Relaxed structures: AlAs0.375P0.625/In0.0625Ga0.9375As on GaAs(001)

Each layer is strained to the substrate's lattice, and an alloy is one quasirandom cell.

A superlattice of the two layers (Al24As35Ga22In2P13), relaxed in r2SCAN:
96
Lattice="7.9917 0 0 0 7.9917 0 0 0 33.3728" pbc="T T T"
Al 7.944 0 0.64
Al 7.943 3.995 0.648
Al 4.046 4.005 0.708
Al 4.046 7.981 0.666
As 1.981 4.004 2.028
P 6.013 4.003 2.043
As 1.988 7.982 2.011
P 6.005 7.983 2.025
Al 6.002 1.994 3.343
Al 1.992 1.994 3.406
Al 1.954 5.997 3.438
Al 6.037 5.997 3.374
As 4.012 1.997 4.777
As 7.977 1.995 4.784
As 4.01 5.994 4.771
P 7.977 5.995 4.765
Al 7.986 4.046 6.135
Al 7.986 7.94 6.134
Al 4.001 3.999 6.182
Al 4.001 7.987 6.182
P 1.981 4.01 7.474
P 6.01 4.01 7.471
P 1.98 7.976 7.469
P 6.012 7.976 7.465
Al 6.045 1.993 8.749
Al 1.946 1.994 8.769
Al 1.991 5.997 8.812
Al 6.001 5.997 8.793
As 4.008 1.986 10.108
P 7.978 1.994 10.125
P 4.009 6.004 10.104
P 7.979 5.996 10.125
Al 4.042 4.045 11.438
Al 7.948 3.997 11.435
Al 7.948 7.987 11.447
Al 4.04 7.94 11.483
As 2.007 4.011 12.788
P 5.987 4.01 12.791
As 1.986 7.973 12.833
P 6.006 7.973 12.832
Al 5.976 2.014 14.109
Al 2.017 2.016 14.185
Al 1.961 5.97 14.236
Al 6.027 5.971 14.16
As 7.972 2.095 15.497
P 7.971 5.895 15.514
As 4.016 1.999 15.59
As 4.013 5.993 15.587
Ga 4.007 4 17.01
Ga 7.978 4.034 16.969
Ga 4.008 7.989 17.01
In 7.98 7.957 16.963
As 1.988 4.006 18.399
As 6.003 4.006 18.423
As 2.077 7.989 18.478
As 5.915 7.989 18.502
Ga 2.002 2.018 19.838
Ga 5.99 2.017 19.856
Ga 2.012 5.981 19.853
Ga 5.981 5.98 19.868
As 0.004 2 21.255
As 3.992 2.013 21.259
As 0.004 5.995 21.257
As 3.993 5.982 21.276
Ga 0.002 0.002 22.671
Ga 3.994 0.005 22.667
Ga 0.001 3.997 22.671
Ga 3.994 3.993 22.666
As 2 0.002 24.088
As 5.992 0.002 24.088
As 2.012 3.995 24.068
As 5.979 3.995 24.068
Ga 2.014 2.012 25.486
Ga 5.978 2.012 25.489
Ga 2.015 5.981 25.485
Ga 5.977 5.982 25.488
As 3.992 1.996 26.931
As 0.003 2.084 26.85
As 0.003 5.908 26.851
As 3.993 5.997 26.931
Ga 0.005 3.995 28.345
Ga 3.991 3.996 28.345
In 0.008 0.001 28.364
Ga 3.991 0 28.357
As 5.899 0.002 29.849
As 2.001 3.995 29.779
As 5.991 3.993 29.755
As 2.094 0.002 29.875
Ga 2.023 2.021 31.24
Ga 5.968 2.019 31.207
Ga 2.018 5.972 31.234
Ga 5.975 5.971 31.196
As 7.974 2.002 32.607
As 4.015 5.97 32.65
As 7.973 5.99 32.606
As 4.014 2.02 32.67
